Relaxed point defects in Sr4P2O (I4/mmm)

Each is one defect in a periodic cell, named by the atoms that it adds and removes. Nearby atoms may have rearranged, and its site needn't be the most stable one. Unless it was free, the lattice is the bulk crystal's, which may come from another functional.

One O vacancy (O7P16Sr32, charge +2), relaxed in r2SCAN+rVV10:
55
Lattice="-9.5703 0 0 0 -9.5703 0 -4.7852 -4.7852 15.9387" pbc="T T T"
Sr -4.785 -7.168 0.014
O -4.784 -4.788 0.001
Sr -2.403 -4.795 0.002
Sr -0.007 -2.474 0.002
Sr -2.469 -0.007 0.004
P -7.231 -7.235 2.124
P -2.324 -7.245 2.122
P -7.237 -2.333 2.122
P -2.341 -2.343 2.125
Sr -4.786 -9.586 2.844
Sr -9.567 -4.793 2.842
Sr -4.787 -4.769 2.789
Sr -9.572 -9.564 3.039
Sr -7.132 -7.147 5.21
Sr -2.441 -7.141 5.208
Sr -7.157 -2.425 5.212
Sr -2.417 -2.432 5.211
P -4.784 -9.566 5.82
P -9.571 -4.785 5.819
P -4.784 -4.788 5.776
P -9.566 -9.579 5.897
Sr -9.57 -7.174 7.948
Sr -4.784 -11.959 7.969
Sr -7.17 -9.572 7.962
Sr -2.398 -9.572 7.956
O -7.177 -7.18 7.967
Sr -4.784 -7.185 7.991
O -2.392 -7.18 7.968
Sr -11.956 -4.787 7.983
Sr -7.183 -4.788 7.977
Sr -9.569 -2.402 7.97
O -7.177 -2.395 7.967
O -2.392 -2.395 7.968
P -4.788 -4.78 10.04
P -4.783 -9.576 10.117
P -9.569 -4.793 10.117
P -9.569 -9.573 10.162
Sr -11.938 -11.93 10.722
Sr -7.195 -11.936 10.721
Sr -11.915 -7.217 10.725
Sr -7.221 -7.213 10.723
Sr -4.783 -4.798 12.888
Sr -9.567 -9.591 13.143
Sr -4.787 -9.566 13.089
Sr -9.568 -4.777 13.087
P -12.01 -12.018 13.81
P -7.117 -12.029 13.814
P -12.028 -7.116 13.814
P -7.122 -7.127 13.812
Sr -14.345 -11.887 15.935
Sr -11.95 -9.567 15.937
O -4.784 -9.573 15.935
Sr -9.568 -7.192 15.925
Sr -11.884 -4.785 15.935
O -9.569 -4.788 15.937

One O vacancy (O7P16Sr32, charge +1, atomic moments summing to 0.2 μB), relaxed in r2SCAN+rVV10:
55
Lattice="-9.5703 0 0 0 -9.5703 0 -4.7852 -4.7852 15.9387" pbc="T T T"
Sr -4.788 -7.175 0.023
O -4.784 -4.788 0.001
Sr -2.398 -4.79 0.002
O 0.001 -4.788 -0.001
Sr -9.569 -2.429 0.015
Sr -7.143 -0.009 0
O -4.784 -0.003 0
P -7.215 -7.211 2.139
P -2.354 -7.211 2.141
P -7.197 -2.371 2.14
P -2.369 -2.364 2.139
Sr -4.778 -9.599 2.816
Sr -9.562 -4.812 2.817
Sr -4.789 -4.756 2.781
Sr -9.573 -9.549 2.983
Sr -7.122 -7.156 5.2
Sr -2.446 -7.146 5.2
Sr -7.176 -2.417 5.201
Sr -2.395 -2.428 5.201
P -4.786 -9.563 5.815
P -9.57 -4.78 5.815
P -4.781 -4.794 5.792
P -9.566 -9.584 5.88
Sr -2.396 -9.573 7.946
Sr -9.569 -7.177 7.927
Sr -7.173 -9.573 7.956
O -11.962 -7.18 7.97
O -7.177 -7.18 7.97
Sr -4.784 -7.183 8.005
Sr -11.958 -4.788 7.986
Sr -7.181 -4.788 7.977
Sr -9.57 -2.399 7.975
O -7.177 -2.395 7.969
Sr -4.784 -2.391 7.958
O -2.392 -2.395 7.97
P -9.572 -9.567 10.144
P -4.784 -9.581 10.12
P -9.567 -4.797 10.119
P -4.787 -4.776 10.057
Sr -11.959 -11.932 10.737
Sr -7.177 -11.943 10.737
Sr -11.907 -7.214 10.738
Sr -7.232 -7.206 10.738
Sr -4.78 -4.812 12.957
Sr -4.791 -9.548 13.121
Sr -9.576 -4.76 13.121
Sr -9.565 -9.604 13.156
P -11.984 -11.997 13.795
P -7.157 -11.99 13.794
P -7.138 -7.15 13.795
P -11.999 -7.15 13.793
Sr -7.21 -14.351 15.932
Sr -4.784 -11.933 15.916
Sr -11.956 -9.57 15.931
Sr -9.565 -7.186 15.91

One P vacancy (O8P15Sr32, charge +3), relaxed in r2SCAN+rVV10:
55
Lattice="-9.5703 0 0 0 -9.5703 0 -4.7852 -4.7852 15.9387" pbc="T T T"
Sr -2.408 -9.57 0.039
Sr -9.571 -7.166 0.025
Sr -4.789 -2.387 0.036
O -9.572 -9.571 0.112
Sr -7.186 -4.782 0.054
O -4.787 -4.786 0.054
P -7.196 -7.211 2.176
P -2.383 -7.186 2.169
P -7.214 -2.356 2.177
P -2.364 -2.382 2.175
Sr -9.531 -9.6 2.609
Sr -4.743 -4.811 2.671
Sr -4.834 -9.548 2.796
Sr -9.61 -4.755 2.802
Sr -6.953 -2.638 5.15
Sr -2.609 -6.98 5.159
Sr -6.991 -6.926 5.163
Sr -2.638 -2.576 5.164
P -4.771 -9.582 5.83
P -9.558 -4.795 5.83
P -4.782 -4.791 5.798
O -7.205 -7.202 7.695
O -2.367 -7.209 7.706
O -7.199 -2.377 7.704
O -2.371 -2.368 7.7
Sr -7.04 -9.574 8.041
Sr -4.785 -7.16 7.984
Sr -7.153 -4.788 8.024
Sr -2.412 -4.789 7.973
Sr -4.786 -2.421 8.017
Sr -2.529 -9.574 8.094
Sr -9.571 -7.043 8.083
Sr -9.571 -2.532 8.05
P -9.56 -9.579 9.96
P -4.8 -9.569 10.144
P -9.58 -4.779 10.143
P -4.774 -4.795 10.121
Sr -11.961 -12.026 10.882
Sr -7.174 -11.954 10.874
Sr -7.135 -7.194 10.88
Sr -12.015 -7.115 10.884
Sr -4.745 -9.601 13.217
Sr -9.618 -9.546 13.151
Sr -9.531 -4.81 13.211
Sr -4.838 -4.755 13.181
P -7.174 -11.973 13.803
P -11.969 -11.944 13.805
P -11.951 -7.197 13.801
P -7.195 -7.166 13.804
Sr -9.576 -11.969 15.925
Sr -7.175 -9.57 15.908
O -4.787 -9.571 15.888
Sr -4.789 -7.189 15.903
Sr -11.956 -4.787 15.893
O -9.574 -4.786 15.885

One P vacancy (O8P15Sr32, charge +1), loosely relaxed in r2SCAN+rVV10:
55
Lattice="-9.5703 0 0 0 -9.5703 0 -4.7852 -4.7852 15.9387" pbc="T T T"
Sr -2.391 -9.569 0.046
Sr -9.575 -7.183 0.04
Sr -7.188 -4.786 0.023
O -4.791 -4.789 0.007
Sr -4.79 -2.392 0.014
Sr -0.001 -2.39 -0.001
O -9.57 -9.573 0.238
P -7.162 -7.178 2.152
P -2.412 -7.159 2.156
P -7.175 -2.4 2.156
P -2.399 -2.416 2.155
Sr -4.757 -4.804 2.713
Sr -9.545 -9.592 2.821
Sr -4.816 -9.551 2.784
Sr -9.601 -4.766 2.787
Sr -2.513 -7.069 5.165
Sr -7.081 -7.04 5.188
Sr -7.045 -2.537 5.16
Sr -2.53 -2.49 5.186
P -4.776 -9.585 5.807
P -9.562 -4.784 5.808
P -4.787 -4.78 5.795
O -7.183 -7.179 7.803
O -2.391 -7.18 7.848
O -2.391 -2.386 7.846
Sr -7.129 -9.569 7.922
Sr -9.569 -2.442 7.931
O -7.18 -2.39 7.905
Sr -4.786 -11.967 8.02
Sr -2.445 -9.565 7.975
Sr -4.786 -7.175 7.994
Sr -9.573 -7.125 7.964
Sr -7.173 -4.785 8.029
Sr -2.397 -4.785 7.984
P -9.566 -9.569 10.051
P -4.799 -9.561 10.122
P -9.582 -4.782 10.123
P -4.776 -4.798 10.122
Sr -11.932 -11.98 10.792
Sr -7.212 -11.924 10.782
Sr -11.965 -7.17 10.798
Sr -7.174 -7.22 10.812
Sr -4.82 -4.76 13.123
Sr -9.603 -9.557 13.155
Sr -4.76 -9.599 13.17
Sr -9.544 -4.801 13.172
P -11.98 -11.969 13.783
P -7.162 -11.984 13.776
P -11.969 -7.178 13.781
P -7.173 -7.161 13.793
Sr -9.571 -11.972 15.923
Sr -7.179 -9.577 15.913
O -4.79 -9.572 15.918
Sr -11.968 -4.79 15.933
O -9.572 -4.789 15.92

One P vacancy (O8P15Sr32, charge -1), relaxed in r2SCAN+rVV10:
55
Lattice="-9.5703 0 0 0 -9.5703 0 -4.7852 -4.7852 15.9387" pbc="T T T"
O -9.572 -9.572 0.042
Sr -7.184 -9.568 0.018
Sr -0.007 -2.39 0.025
Sr -2.392 -9.572 0.061
Sr -9.571 -7.183 0.052
P -7.171 -7.156 2.137
P -2.42 -2.407 2.135
P -2.419 -7.153 2.151
P -7.19 -2.384 2.152
Sr -4.765 -4.806 2.735
Sr -4.796 -9.576 2.825
Sr -9.568 -4.787 2.825
Sr -9.531 -9.6 2.934
Sr -2.469 -7.109 5.156
Sr -7.023 -7.023 5.162
Sr -7.084 -2.496 5.15
Sr -2.549 -2.549 5.151
P -4.776 -9.577 5.825
P -9.573 -4.786 5.825
P -4.784 -4.784 5.804
O -7.192 -11.951 7.948
Sr -7.135 -9.559 7.926
O -2.379 -7.194 7.924
Sr -9.557 -7.138 7.947
Sr -9.585 -2.44 7.937
Sr -4.796 -11.969 8.005
Sr -2.432 -9.587 7.955
O -7.163 -7.165 7.974
Sr -4.774 -7.179 8
Sr -11.966 -4.799 7.995
Sr -7.171 -4.776 8.012
O -2.408 -2.409 8.019
P -9.567 -9.568 10.041
P -4.791 -9.568 10.105
P -9.573 -4.792 10.107
P -4.78 -4.797 10.119
Sr -11.967 -11.958 10.745
Sr -7.221 -11.914 10.747
Sr -7.192 -7.183 10.748
Sr -11.956 -7.179 10.755
Sr -4.798 -9.567 13.144
Sr -9.6 -9.55 13.108
Sr -9.571 -4.772 13.145
Sr -4.823 -4.759 13.14
P -11.956 -11.976 13.775
P -7.161 -11.985 13.775
P -11.951 -7.194 13.776
P -7.166 -7.185 13.776
Sr -9.573 -11.967 15.924
Sr -11.97 -9.572 15.935
O -9.575 -9.57 15.919
Sr -7.178 -9.573 15.92
O -4.789 -9.573 15.907
Sr -9.573 -7.174 15.931
O -9.572 -4.785 15.91

One P vacancy (O8P15Sr32, charge +2, atomic moments summing to 0.2 μB), relaxed in r2SCAN+rVV10:
55
Lattice="-9.5703 0 0 0 -9.5703 0 -4.7852 -4.7852 15.9387" pbc="T T T"
Sr -9.571 -7.174 0.043
Sr -4.785 -2.388 0.038
O -9.565 -9.573 0.163
Sr -2.4 -9.568 0.168
Sr -7.186 -4.779 0.169
P -7.176 -7.225 2.17
P -2.399 -7.132 2.163
P -2.386 -2.434 2.167
P -7.19 -2.341 2.174
Sr -9.411 -9.604 2.698
Sr -4.632 -4.818 2.696
Sr -4.957 -9.541 2.794
Sr -9.73 -4.756 2.8
Sr -2.586 -7.133 5.168
Sr -7.051 -6.888 5.178
Sr -7.009 -2.687 5.157
Sr -2.629 -2.439 5.175
P -4.74 -9.577 5.814
P -9.526 -4.794 5.817
P -4.766 -4.789 5.794
O -7.185 -2.396 7.749
O -7.19 -7.181 7.754
O -2.376 -7.208 7.767
O -2.381 -2.368 7.753
Sr -7.079 -9.574 7.89
Sr -2.389 -4.788 7.876
Sr -4.785 -7.159 7.986
Sr -9.571 -7.089 8.046
Sr -9.569 -2.482 7.992
Sr -4.786 -2.418 8.036
Sr -7.164 -4.786 8.119
Sr -2.498 -9.573 8.153
P -9.529 -9.576 10.022
P -4.85 -9.567 10.131
P -9.607 -4.777 10.129
P -4.738 -4.795 10.125
Sr -11.933 -12.126 10.851
Sr -7.214 -11.808 10.85
Sr -7.154 -7.336 10.858
Sr -11.991 -7.015 10.858
Sr -4.622 -9.602 13.201
Sr -9.754 -9.534 13.173
Sr -9.399 -4.822 13.204
Sr -4.965 -4.753 13.162
P -7.166 -12.019 13.797
P -11.973 -11.924 13.796
P -11.961 -7.219 13.793
P -7.176 -7.124 13.791
Sr -7.175 -9.571 15.779
Sr -11.964 -4.79 15.785
Sr -9.577 -11.967 15.911
O -9.577 -9.569 15.899
O -4.782 -9.572 15.882
Sr -4.793 -7.182 15.911
O -9.572 -4.786 15.887

One Sr vacancy (O8P16Sr31, charge -2), loosely relaxed in r2SCAN+rVV10:
55
Lattice="-9.5703 0 0 0 -9.5703 0 -4.7852 -4.7852 15.9387" pbc="T T T"
Sr -7.243 -9.364 0.001
Sr -2.321 -9.361 0.005
Sr -4.781 -7.184 0
Sr -7.249 -5.014 0.002
Sr -2.322 -5.006 0.003
O -4.788 -4.806 -0.001
O 0 -4.761 0
Sr -9.567 -2.394 0.002
Sr -4.786 -2.401 0.008
P -7.17 -2.397 2.137
P -2.398 -2.401 2.135
P -7.072 -7.185 2.243
P -2.496 -7.182 2.243
Sr -9.571 -9.341 2.616
Sr -9.574 -5.006 2.62
Sr -4.777 -9.606 2.748
Sr -4.786 -4.756 2.746
Sr -7.268 -2.39 5.088
Sr -2.304 -2.394 5.085
Sr -7.135 -7.181 5.2
Sr -2.437 -7.173 5.194
P -9.57 -9.565 5.777
P -4.782 -9.567 5.847
P -9.568 -4.788 5.778
P -4.783 -4.791 5.844
O -2.396 -7.178 7.949
Sr -9.57 -2.393 7.934
Sr -4.785 -2.396 7.935
O -7.18 -11.963 7.976
Sr -11.962 -9.571 7.977
Sr -7.177 -9.57 7.976
Sr -9.571 -7.179 8.017
O -7.176 -7.178 7.954
Sr -4.786 -7.175 8.01
Sr -11.962 -4.786 7.973
Sr -7.177 -4.785 7.971
O -11.959 -2.393 7.974
P -9.57 -9.577 10.097
P -9.569 -4.781 10.096
P -4.785 -9.575 10.163
P -4.787 -4.783 10.168
Sr -11.914 -11.967 10.725
Sr -7.225 -11.959 10.728
Sr -12.057 -7.174 10.835
Sr -7.081 -7.178 10.838
Sr -9.578 -9.538 13.184
Sr -9.57 -4.822 13.183
Sr -4.787 -9.792 13.312
Sr -4.783 -4.545 13.322
P -11.856 -11.969 13.695
P -7.281 -11.967 13.695
P -11.951 -7.184 13.802
P -7.187 -7.189 13.804
O -9.566 -14.349 15.933
O -14.353 -4.81 15.934

One Sr vacancy (O8P16Sr31, charge -1, atomic moments summing to 0.5 μB), loosely relaxed in r2SCAN+rVV10:
55
Lattice="-9.5703 0 0 0 -9.5703 0 -4.7852 -4.7852 15.9387" pbc="T T T"
Sr -2.319 -9.336 0.003
O -9.57 -4.766 0.005
O -4.787 -4.802 0.008
Sr -9.568 -2.393 -0.001
Sr -4.785 -2.397 0
P -7.16 -2.393 2.101
P -2.409 -2.39 2.099
P -7.063 -7.183 2.239
P -2.507 -7.178 2.24
Sr -9.575 -9.311 2.618
Sr -9.57 -5.047 2.62
Sr -4.775 -9.563 2.758
Sr -4.784 -4.799 2.758
Sr -7.256 -2.395 5.11
Sr -2.302 -2.398 5.101
Sr -7.143 -7.182 5.211
Sr -2.428 -7.176 5.205
P -9.568 -9.577 5.771
P -4.783 -9.574 5.836
P -9.567 -4.781 5.773
P -4.78 -4.784 5.833
O -7.175 -7.179 7.934
O -2.397 -7.179 7.924
Sr -9.569 -2.393 7.914
Sr -4.784 -2.397 7.918
O -11.958 -11.964 8.015
O -7.18 -11.963 8.012
Sr -7.176 -9.571 7.966
Sr -2.393 -9.571 7.968
Sr -9.571 -7.179 8.017
Sr -4.786 -7.174 8.01
Sr -7.177 -4.786 7.962
Sr -2.392 -4.786 7.964
P -9.569 -9.571 10.099
P -9.572 -4.787 10.099
P -4.788 -9.562 10.16
P -4.789 -4.793 10.163
Sr -11.923 -11.966 10.738
Sr -7.216 -11.959 10.739
Sr -12.058 -7.172 10.84
Sr -7.094 -7.175 10.837
Sr -9.58 -9.583 13.184
Sr -9.571 -4.779 13.183
Sr -4.78 -9.833 13.314
Sr -4.786 -4.511 13.318
P -11.847 -11.971 13.697
P -7.288 -11.967 13.699
P -11.944 -7.194 13.837
P -7.191 -7.189 13.835
O -9.567 -14.348 15.933
Sr -12.032 -14.121 15.937
Sr -9.568 -11.967 15.932
Sr -12.036 -9.819 15.931
Sr -7.104 -9.815 15.936
O -4.783 -4.805 15.929

One interstitial O atom (O9P16Sr32, charge -2), loosely relaxed in r2SCAN+rVV10:
57
Lattice="-9.5703 0 0 0 -9.5703 0 -4.7852 -4.7852 15.9387" pbc="T T T"
Sr -7.175 -9.573 0.15
O -9.591 -4.785 0.194
O -4.765 -4.785 0.192
Sr -2.395 -4.778 0.747
P -2.39 -7.603 1.951
P -2.386 -1.959 1.951
P -7.185 -7.157 2.147
P -7.172 -2.411 2.152
Sr -9.792 -9.572 2.8
Sr -4.56 -9.576 2.797
Sr -9.406 -4.78 2.848
Sr -4.941 -4.779 2.844
O -2.388 -4.785 3.329
Sr -2.392 -6.615 4.783
Sr -2.393 -2.949 4.775
Sr -7.174 -7.356 5.195
Sr -7.181 -2.212 5.183
P -9.434 -9.573 5.796
P -4.925 -9.575 5.798
P -9.504 -4.779 5.878
P -4.851 -4.785 5.881
Sr -2.395 -9.571 7.578
Sr -9.586 -7.189 7.916
Sr -4.768 -7.19 7.92
Sr -7.177 -4.786 7.898
Sr -9.587 -2.382 7.923
Sr -4.768 -2.384 7.916
O -7.177 -11.959 8.064
Sr -7.175 -9.569 8.144
O -7.178 -7.18 8.066
O -11.963 -11.931 8.184
O -11.962 -7.212 8.185
Sr -11.962 -4.786 8.185
P -9.593 -9.573 10.131
P -4.762 -9.572 10.135
P -9.506 -4.783 10.107
P -4.847 -4.787 10.106
Sr -7.169 -12.136 10.736
Sr -11.969 -11.675 10.715
Sr -11.961 -7.466 10.716
Sr -7.181 -7.006 10.736
Sr -9.842 -4.779 13.126
Sr -4.514 -4.787 13.124
Sr -9.3 -9.578 13.168
Sr -5.055 -9.565 13.164
P -7.172 -11.847 13.727
P -7.177 -7.295 13.725
P -11.964 -11.946 13.775
P -11.961 -7.192 13.769
Sr -7.177 -4.786 15.567
O -9.614 -4.784 15.654
O -4.738 -4.784 15.655
Sr -9.515 -11.963 15.876
Sr -4.84 -11.962 15.871
Sr -11.962 -9.567 15.854
Sr -9.515 -7.177 15.877
Sr -4.836 -7.176 15.881

One interstitial O atom (O9P16Sr32, charge -1, atomic moments summing to 0.5 μB), loosely relaxed in r2SCAN+rVV10:
57
Lattice="-9.5703 0 0 0 -9.5703 0 -4.7852 -4.7852 15.9387" pbc="T T T"
Sr -7.178 -9.567 0.097
O -9.573 -4.783 0.277
O -4.779 -4.783 0.276
Sr -2.391 -4.783 0.677
P -2.391 -7.726 2.02
P -2.389 -1.842 2.015
P -7.184 -7.184 2.182
P -7.17 -2.385 2.178
Sr -9.641 -9.568 2.857
Sr -4.713 -9.572 2.855
Sr -9.348 -4.787 2.853
Sr -5.005 -4.784 2.851
O -2.39 -4.784 3.154
Sr -2.389 -6.599 4.778
Sr -2.392 -2.968 4.78
Sr -7.173 -7.345 5.238
Sr -7.183 -2.226 5.241
P -9.417 -9.568 5.819
P -4.941 -9.571 5.823
P -9.542 -4.784 5.87
P -4.813 -4.786 5.871
Sr -2.39 -9.571 7.564
Sr -9.589 -7.185 7.928
Sr -4.766 -7.185 7.933
Sr -7.179 -4.785 7.891
Sr -9.588 -2.385 7.934
Sr -4.767 -2.387 7.925
O -7.176 -11.961 8.02
O -7.178 -7.18 8.016
O -11.964 -11.926 8.197
Sr -7.178 -9.57 8.17
O -11.962 -7.215 8.193
Sr -11.959 -4.785 8.204
P -9.597 -9.569 10.123
P -4.757 -9.572 10.12
P -9.485 -4.785 10.112
P -4.865 -4.787 10.107
Sr -7.171 -12.144 10.743
Sr -11.965 -11.663 10.722
Sr -11.958 -7.479 10.717
Sr -7.183 -6.998 10.74
Sr -9.317 -9.579 13.133
Sr -5.036 -9.567 13.137
Sr -9.86 -4.781 13.088
Sr -4.496 -4.785 13.093
P -11.961 -11.943 13.77
P -7.176 -11.818 13.754
P -7.179 -7.32 13.755
P -11.962 -7.195 13.771
Sr -7.177 -4.781 15.505
O -9.613 -4.782 15.602
O -4.743 -4.785 15.605
Sr -11.961 -9.571 15.815
Sr -9.543 -11.968 15.868
Sr -4.811 -11.967 15.861
Sr -9.544 -7.17 15.866
Sr -4.81 -7.17 15.87

One interstitial P atom (O8P17Sr32, charge +1), loosely relaxed in r2SCAN+rVV10:
57
Lattice="-9.5703 0 0 0 -9.5703 0 -4.7852 -4.7852 15.9387" pbc="T T T"
O -9.556 -9.528 0.244
Sr -9.551 -2.379 0.151
O -4.707 -9.574 0.353
Sr -4.641 -7.084 0.387
P -1.92 -7.051 2.009
P -2.446 -2.964 2.124
P -7.117 -7.099 2.213
P -7.24 -2.299 2.172
Sr -4.969 -9.856 2.837
Sr -9.338 -9.266 2.787
P -2.784 -5.157 2.817
Sr -9.378 -4.917 2.86
Sr -5.513 -4.527 3.153
Sr -2.58 -7.003 5.177
Sr -2.213 -2.671 5.193
Sr -7.009 -7.252 5.318
Sr -7.492 -2.245 5.32
P -9.568 -9.585 5.798
P -4.833 -9.495 5.786
P -9.521 -4.73 5.858
P -4.821 -4.849 5.967
Sr -2.397 -9.569 7.809
Sr -9.587 -7.152 7.792
Sr -4.8 -2.355 7.773
O -2.402 -7.168 7.908
O -2.399 -2.405 7.874
O -7.206 -11.933 7.956
O -7.188 -7.172 7.993
Sr -7.172 -4.768 7.982
Sr -7.199 -9.552 8.082
Sr -2.436 -4.786 8.089
Sr -9.597 -11.974 8.182
Sr -4.786 -7.177 8.169
P -4.764 -9.624 10.109
P -9.609 -9.509 10.084
P -9.582 -4.847 10.11
P -4.795 -4.702 10.123
Sr -12.191 -11.884 10.742
Sr -11.742 -7.251 10.736
Sr -6.932 -11.986 10.754
Sr -7.398 -7.13 10.757
Sr -4.716 -4.929 13.048
Sr -9.568 -9.925 13.085
Sr -4.743 -9.236 13.075
Sr -9.593 -4.6 13.081
P -7.193 -12.062 13.746
P -11.856 -12.037 13.757
P -11.985 -7.072 13.79
P -7.08 -7.064 13.778
O -9.559 -9.594 15.522
Sr -14.256 -11.924 15.649
O -4.734 -9.526 15.598
Sr -7.148 -9.594 15.66
Sr -7.146 -14.29 15.791
Sr -11.917 -9.572 15.771
Sr -9.53 -7.216 15.765
Sr -11.896 -14.307 15.903

One interstitial P atom (O8P17Sr32, charge +3), relaxed in r2SCAN+rVV10:
57
Lattice="-9.5703 0 0 0 -9.5703 0 -4.7852 -4.7852 15.9387" pbc="T T T"
Sr -7.038 -4.773 0.011
Sr -4.646 -7.181 0.2
Sr -9.402 -2.414 0.205
O -9.48 -4.826 0.377
O -4.596 -4.747 0.415
P -6.969 -7.157 2.214
P -6.99 -2.338 2.181
P -1.974 -7.601 2.339
P -2.155 -1.803 2.399
Sr -8.903 -9.473 2.593
Sr -9.317 -5.133 2.869
Sr -5.021 -4.623 2.862
Sr -4.922 -9.659 2.987
P -2.07 -9.488 3.658
Sr -6.965 -7.121 5.32
Sr -2.724 -7.056 5.313
Sr -2.338 -2.672 5.323
Sr -7.36 -2.416 5.268
P -10.086 -9.535 5.357
P -5.076 -9.491 5.946
P -4.829 -4.802 5.868
P -9.64 -4.742 5.857
Sr -9.649 -7.18 7.779
O -7.291 -2.366 7.828
Sr -2.553 -9.587 7.922
O -7.262 -7.181 7.947
Sr -4.868 -2.411 7.865
O -2.451 -2.411 7.893
O -2.475 -7.182 7.953
Sr -7.256 -4.777 8.023
Sr -2.467 -4.798 8.147
Sr -9.643 -12.026 8.213
Sr -7.154 -9.573 8.189
Sr -4.861 -7.16 8.244
P -9.653 -9.521 10.038
P -4.822 -9.652 10.16
P -9.598 -4.854 10.155
P -4.866 -4.721 10.187
Sr -12.161 -11.935 10.812
Sr -11.747 -7.219 10.767
Sr -7.398 -7.109 10.818
Sr -6.946 -12.012 10.871
Sr -9.527 -9.7 13.028
Sr -4.706 -9.398 13.081
Sr -4.692 -5.074 13.16
Sr -9.445 -4.537 13.155
P -11.744 -11.87 13.817
P -11.878 -7.276 13.81
P -7.088 -11.868 13.875
P -7.001 -7.257 13.883
Sr -11.771 -4.808 15.717
O -9.404 -4.752 15.697
Sr -14.144 -11.975 15.756
O -14.152 -4.805 15.822
Sr -7.012 -14.328 15.896
Sr -7.048 -9.594 15.87
Sr -9.444 -7.141 15.872

One interstitial P atom (O8P17Sr32, charge -1), loosely relaxed in r2SCAN+rVV10:
57
Lattice="-9.5703 0 0 0 -9.5703 0 -4.7852 -4.7852 15.9387" pbc="T T T"
Sr -0.016 -7.182 0.01
O -4.793 -4.788 0.025
Sr -0.019 -2.389 0.007
O -4.818 -9.572 0.076
Sr -7.192 -4.785 0.083
Sr -2.415 -9.571 0.187
P -7.177 -7.186 2.118
P -2.412 -7.067 2.099
P -2.411 -2.502 2.116
P -7.183 -2.39 2.106
Sr -4.664 -4.782 2.673
Sr -5.079 -9.573 2.782
Sr -9.725 -4.784 2.793
Sr -9.477 -9.564 2.863
Sr -2.7 -7.212 5.084
Sr -7 -6.962 5.13
Sr -7.011 -2.611 5.097
Sr -2.689 -2.366 5.115
P -10.59 -9.569 5.627
P -8.366 -9.57 5.589
P -4.728 -9.567 5.817
P -9.438 -4.781 5.796
P -4.745 -4.78 5.804
Sr -9.529 -11.629 7.659
Sr -9.538 -7.509 7.659
Sr -11.657 -4.785 7.914
O -11.93 -11.99 8.148
Sr -6.84 -9.571 8.055
Sr -4.759 -6.956 8.091
Sr -4.766 -2.612 8.089
O -7.165 -11.978 8.219
Sr -2.619 -9.565 8.17
O -7.161 -7.158 8.199
O -11.928 -7.144 8.168
Sr -7.421 -4.781 8.166
P -9.542 -9.571 10.088
P -4.794 -9.571 10.227
P -9.602 -4.784 10.216
P -4.733 -4.783 10.176
Sr -11.845 -12.098 10.724
Sr -7.299 -11.863 10.746
Sr -7.294 -7.279 10.739
Sr -11.846 -7.036 10.73
Sr -9.733 -9.566 13.12
Sr -4.962 -4.784 13.149
Sr -4.633 -9.569 13.154
Sr -9.434 -4.786 13.172
P -7.215 -12.033 13.798
P -11.955 -11.908 13.783
P -11.956 -7.228 13.783
P -7.213 -7.107 13.795
Sr -7.186 -9.568 15.755
Sr -12.001 -4.784 15.807
Sr -9.589 -11.966 15.918
O -4.798 -9.57 15.905
Sr -9.586 -7.18 15.918
O -4.818 -4.785 15.868

One interstitial P atom (O8P17Sr32, charge -3), loosely relaxed in r2SCAN+rVV10:
57
Lattice="-9.5703 0 0 0 -9.5703 0 -4.7852 -4.7852 15.9387" pbc="T T T"
Sr -7.178 -0.317 0.065
Sr -4.471 -2.457 0.357
Sr -0.31 -2.453 0.355
P -7.162 -7.25 2.139
P -2.411 -7.247 2.124
P -7.175 -2.547 2.151
P -2.397 -1.378 2.328
P -2.378 -3.584 2.351
Sr -9.59 -9.285 2.921
Sr -4.784 -9.318 2.947
Sr -4.927 -5.079 2.9
Sr -9.386 -5.034 2.928
Sr -2.336 -7.02 5.144
Sr -2.408 -2.499 5.083
Sr -7.173 -2.313 5.117
Sr -7.224 -7.301 5.196
P -9.498 -9.608 5.896
P -4.872 -9.628 5.897
P -9.575 -4.799 5.902
P -4.775 -4.808 5.882
Sr -2.394 -9.604 7.818
Sr -4.786 -7.213 7.911
Sr -7.17 -4.811 7.854
O -11.963 -7.205 7.994
Sr -9.569 -7.204 7.972
Sr -9.571 -2.427 7.957
Sr -4.786 -2.418 7.972
O -11.964 -11.979 8.141
O -7.179 -12.004 8.147
Sr -7.179 -9.61 8.097
O -7.178 -7.205 8.065
Sr -11.968 -4.8 8.051
P -9.631 -9.571 10.12
P -4.742 -9.56 10.12
P -9.544 -4.837 10.132
P -4.818 -4.846 10.132
Sr -7.184 -12.164 10.742
Sr -11.952 -11.867 10.75
Sr -11.982 -7.332 10.688
Sr -7.15 -7.089 10.744
Sr -9.493 -9.479 13.169
Sr -4.852 -9.489 13.168
Sr -9.704 -4.975 13.183
Sr -4.657 -4.947 13.187
P -11.963 -12.057 13.725
P -7.163 -11.995 13.684
P -11.96 -7.208 13.676
P -7.176 -7.232 13.804
Sr -7.179 -14.172 15.747
O -9.583 -9.619 15.679
O -4.767 -9.613 15.671
O -9.602 -4.86 15.696
O -4.754 -4.847 15.715
Sr -14.146 -12.013 15.845
Sr -9.777 -12.023 15.824
Sr -7.174 -9.915 15.836
Sr -11.961 -9.384 15.804
